Relaxed structures from a DFT study of Hf on Y's site next to N on O's site in Y2O3 (Ia-3)

They can include metastable forms, forms that only their symmetry keeps from distorting, and reference structures, such as a clean host or a free molecule. Many lattices were held, and may come from another functional. Learned potentials proposed many of the starting structures, and made any amorphous part.

A supercell with the defect (1 Hf, 1 N, 47 O and 31 Y atoms, charge +1, net moment 1 μB), relaxed in HSE06:
80
Lattice="0 10.6089 0 0 0 -10.6089 -10.6089 0 0" pbc="T T T"
Y -5.291 0.021 -10.588
Y -0.007 0.015 -10.607
Y -2.653 2.319 -10.607
Y -5.297 5.312 -10.602
Y -7.963 8.297 -10.601
O -3.815 3.929 -9.557
O -9.1 6.701 -9.576
O -1.478 9.244 -9.581
O -6.803 1.383 -9.542
O -6.36 9.111 -9.265
O -1.033 1.494 -9.24
O -9.554 3.807 -9.24
O -4.251 6.803 -9.23
O -3.925 1.054 -9.109
O -6.684 4.258 -9.122
O -1.367 6.355 -9.117
O -9.234 9.568 -9.145
Y -5.307 2.657 -8.287
Y -10.607 7.958 -8.305
Y -7.619 0.001 -7.957
Y -2.312 0 -7.958
Y -8.297 5.304 -7.954
Y -2.992 5.305 -7.955
Y -0.002 2.66 -7.613
Y -5.305 7.947 -7.616
O -9.241 1.042 -6.791
O -1.377 4.256 -6.791
O -6.685 6.347 -6.789
O -3.94 9.566 -6.791
O -4.254 3.805 -6.678
O -9.554 6.81 -6.677
O -1.045 9.116 -6.687
O -6.36 1.487 -6.645
O -6.81 9.223 -6.364
O -1.496 1.371 -6.345
O -9.114 3.922 -6.346
O -3.817 6.677 -6.349
Y -7.973 2.298 -5.306
Y -2.666 2.988 -5.3
Y -5.304 5.284 -5.307
Y 0 5.309 -5.311
Y -7.936 7.609 -5.295
Y -2.655 8.295 -5.311
Y -5.327 10.573 -5.29
Y -0.023 10.607 -5.324
O -3.869 1.368 -4.252
O -1.483 6.683 -4.254
O -6.802 3.89 -4.248
O -9.058 9.311 -4.184
O -9.552 1.428 -3.892
O -1.035 3.799 -3.933
O -6.341 6.762 -3.938
O -4.247 9.106 -3.932
O -3.93 4.242 -3.795
O -9.227 6.374 -3.812
O -1.369 9.561 -3.817
O -6.808 0.962 -3.72
Y -5.323 2.642 -2.98
Y -0.003 7.954 -3.003
Hf -8.393 0.024 -2.691
Y -7.609 5.303 -2.652
Y -2.304 5.302 -2.654
Y -3.003 10.607 -2.651
Y -0.01 2.667 -2.313
Y -5.279 7.922 -2.34
N -6.76 9.692 -1.687
O -1.369 1.053 -1.494
O -9.228 4.246 -1.494
O -3.907 6.342 -1.486
O -9.481 9.223 -1.461
O -4.255 1.494 -1.371
O -6.347 3.827 -1.371
O -1.016 6.826 -1.374
O -9.054 1.329 -1.171
O -6.789 6.714 -1.056
O -3.831 9.233 -1.052
O -1.483 3.935 -1.048
Y -7.936 2.994 -0.007
Y -10.604 5.302 0
Y -2.652 7.616 0

A supercell with the defect (1 Hf, 1 N, 47 O and 31 Y atoms, charge +1, net moment 1 μB), relaxed in PBEsol:
80
Lattice="0 10.6089 0 0 0 -10.6089 -10.6089 0 0" pbc="T T T"
Y -5.298 0.021 -10.598
Y -0.008 0.016 -10.604
Y -2.655 2.314 -10.606
Y -5.298 5.312 -10.603
O -3.821 3.928 -9.557
O -9.104 6.705 -9.579
O -1.477 9.243 -9.581
O -6.8 1.385 -9.539
O -6.359 9.116 -9.263
O -1.034 1.49 -9.237
O -9.554 3.813 -9.238
O -4.251 6.798 -9.229
O -3.925 1.056 -9.114
O -6.687 4.257 -9.126
O -1.369 6.356 -9.122
O -9.233 9.569 -9.145
Y -5.308 2.656 -8.291
Y -10.607 7.96 -8.309
Y -7.615 0.001 -7.957
Y -2.31 0.001 -7.958
Y -8.301 5.305 -7.955
Y -2.997 5.305 -7.956
Y -0.002 2.659 -7.609
Y -5.306 7.948 -7.614
O -9.239 1.043 -6.787
O -1.378 4.255 -6.788
O -6.687 6.348 -6.786
O -3.939 9.565 -6.788
O -4.253 3.81 -6.68
O -9.554 6.804 -6.681
O -1.044 9.121 -6.689
O -6.361 1.484 -6.642
O -3.822 6.679 -6.35
O -6.805 9.222 -6.365
O -1.492 1.373 -6.346
O -9.116 3.919 -6.346
Y -0.021 0 -5.32
Y -7.974 2.295 -5.304
Y -2.665 2.992 -5.301
Y -5.305 5.285 -5.308
Y 0 5.308 -5.311
Y -7.937 7.608 -5.295
Y -2.654 8.299 -5.312
Y -5.324 10.573 -5.291
O -3.866 1.37 -4.252
O -1.48 6.685 -4.254
O -6.797 3.888 -4.246
O -9.064 9.308 -4.18
O -9.544 1.433 -3.892
O -1.036 3.804 -3.932
O -6.344 6.762 -3.937
O -4.243 9.111 -3.931
O -3.928 4.241 -3.8
O -9.227 6.375 -3.817
O -1.37 9.56 -3.82
O -6.794 0.956 -3.714
Y -5.318 2.643 -2.982
Y -0.005 7.952 -3.008
Hf -8.389 0.014 -2.679
Y -7.607 5.302 -2.654
Y -2.302 5.302 -2.655
Y -3.005 10.607 -2.651
Y -0.01 2.665 -2.311
Y -5.284 7.93 -2.338
N -6.763 9.684 -1.68
O -1.371 1.053 -1.49
O -9.228 4.243 -1.491
O -3.908 6.343 -1.483
O -9.483 9.215 -1.456
O -4.252 1.492 -1.373
O -6.349 3.829 -1.373
O -1.018 6.82 -1.378
O -9.061 1.328 -1.165
O -6.788 6.713 -1.058
O -3.833 9.233 -1.054
O -1.481 3.933 -1.049
Y -7.938 2.996 -0.006
Y -10.605 5.302 -0.002
Y -2.654 7.612 -0.002
Y -7.958 8.304 0.001

A supercell with the defect (1 Hf, 1 N, 47 O and 31 Y atoms, charge +1, net moment 1 μB), relaxed in RPBE:
80
Lattice="0 10.6089 0 0 0 -10.6089 -10.6089 0 0" pbc="T T T"
Y -5.299 0.019 -10.598
Y -0.008 0.017 -10.603
Y -2.656 2.32 -10.607
Y -5.298 5.312 -10.602
Y -7.96 8.296 -10.607
O -3.808 3.932 -9.564
O -9.092 6.698 -9.584
O -1.49 9.249 -9.588
O -6.814 1.379 -9.546
O -6.353 9.102 -9.269
O -1.028 1.503 -9.243
O -9.561 3.799 -9.243
O -4.258 6.812 -9.233
O -3.931 1.049 -9.102
O -6.682 4.264 -9.113
O -1.365 6.349 -9.108
O -9.238 9.575 -9.133
Y -5.309 2.655 -8.285
Y -10.607 7.96 -8.303
Y -7.623 0.001 -7.957
Y -2.317 0.001 -7.959
Y -8.295 5.305 -7.955
Y -2.991 5.305 -7.955
Y -0.003 2.66 -7.616
Y -5.307 7.949 -7.62
O -9.244 1.037 -6.801
O -1.374 4.262 -6.801
O -6.683 6.342 -6.799
O -3.944 9.573 -6.802
O -4.259 3.797 -6.676
O -9.56 6.819 -6.675
O -1.038 9.108 -6.684
O -6.353 1.497 -6.638
O -6.819 9.228 -6.359
O -1.505 1.368 -6.339
O -9.104 3.925 -6.34
O -3.81 6.675 -6.343
Y -7.974 2.303 -5.305
Y -2.665 2.986 -5.301
Y -5.305 5.285 -5.308
Y -0.001 5.309 -5.311
Y -7.938 7.614 -5.294
Y -2.654 8.292 -5.312
Y -5.324 10.574 -5.292
Y -0.021 10.608 -5.322
O -3.852 1.365 -4.26
O -6.81 3.893 -4.253
O -1.494 6.68 -4.26
O -9.05 9.31 -4.192
O -9.551 1.445 -3.896
O -1.029 3.791 -3.938
O -6.337 6.775 -3.942
O -4.25 9.098 -3.936
O -3.933 4.248 -3.787
O -9.231 6.367 -3.804
O -1.365 9.567 -3.807
O -6.784 0.954 -3.705
Y -5.318 2.643 -2.978
Y -0.005 7.952 -3.001
Hf -8.382 0.014 -2.679
Y -7.612 5.302 -2.654
Y -2.309 5.302 -2.655
Y -2.998 10.608 -2.651
Y -0.01 2.667 -2.316
Y -5.283 7.929 -2.342
N -6.75 9.685 -1.686
O -1.365 1.046 -1.503
O -9.232 4.252 -1.503
O -3.912 6.336 -1.494
O -9.489 9.202 -1.452
O -4.259 1.505 -1.369
O -6.341 3.817 -1.369
O -1.01 6.834 -1.37
O -9.047 1.327 -1.154
O -6.8 6.708 -1.052
O -1.495 3.938 -1.043
O -3.82 9.237 -1.046
Y -7.939 2.991 -0.006
Y -10.606 5.301 -0.001
Y -2.653 7.619 -0.001

A supercell with the defect (1 Hf, 1 N, 47 O and 31 Y atoms, charge +1, net moment 1 μB), relaxed in r2SCAN:
80
Lattice="0 10.6089 0 0 0 -10.6089 -10.6089 0 0" pbc="T T T"
Y -5.294 0.02 -10.591
Y -2.654 2.321 -10.607
Y -5.297 5.311 -10.602
Y -7.961 8.297 -10.607
O -3.811 3.93 -9.558
O -9.097 6.701 -9.579
O -1.483 9.246 -9.585
O -6.808 1.381 -9.543
O -6.358 9.108 -9.265
O -1.031 1.496 -9.24
O -9.556 3.805 -9.241
O -4.252 6.806 -9.23
O -3.928 1.054 -9.107
O -6.683 4.26 -9.119
O -1.366 6.354 -9.115
O -9.235 9.571 -9.143
Y -5.308 2.656 -8.284
Y -10.607 7.96 -8.303
Y -7.623 0 -7.957
Y -2.316 0 -7.959
Y -8.294 5.305 -7.955
Y -2.989 5.306 -7.954
Y -0.002 2.66 -7.615
Y -5.307 7.948 -7.619
O -9.243 1.04 -6.792
O -1.375 4.258 -6.794
O -6.684 6.346 -6.791
O -3.943 9.568 -6.794
O -4.255 3.804 -6.678
O -9.555 6.815 -6.677
O -1.043 9.113 -6.687
O -6.359 1.489 -6.642
O -6.815 9.224 -6.362
O -1.5 1.371 -6.345
O -9.109 3.922 -6.344
O -3.815 6.677 -6.346
Y -7.974 2.3 -5.304
Y -2.665 2.985 -5.3
Y -5.304 5.284 -5.307
Y 0 5.31 -5.311
Y -7.937 7.615 -5.293
Y -2.655 8.293 -5.311
Y -5.328 10.574 -5.289
Y -0.022 10.607 -5.322
O -3.862 1.367 -4.254
O -1.488 6.683 -4.256
O -6.806 3.89 -4.248
O -9.056 9.314 -4.184
O -9.548 1.432 -3.89
O -1.033 3.796 -3.935
O -6.339 6.765 -3.938
O -4.248 9.105 -3.932
O -3.932 4.242 -3.792
O -9.229 6.372 -3.809
O -1.368 9.563 -3.813
O -6.8 0.955 -3.715
Y -5.323 2.64 -2.977
Y -0.003 7.955 -3.001
Hf -8.389 0.02 -2.687
Y -7.612 5.303 -2.653
Y -2.307 5.302 -2.655
Y -2.999 10.608 -2.651
Y -0.009 2.666 -2.316
Y -5.28 7.924 -2.342
N -6.759 9.69 -1.687
O -1.368 1.052 -1.497
O -9.229 4.246 -1.496
O -3.908 6.34 -1.488
O -9.482 9.218 -1.461
O -4.256 1.497 -1.371
O -6.345 3.823 -1.37
O -1.011 6.827 -1.374
O -9.051 1.326 -1.169
O -6.793 6.712 -1.056
O -1.488 3.935 -1.047
O -3.827 9.234 -1.049
Y -0.006 0.016 0.001
Y -7.938 2.989 -0.008
Y -10.604 5.302 0
Y -2.652 7.618 -0.001
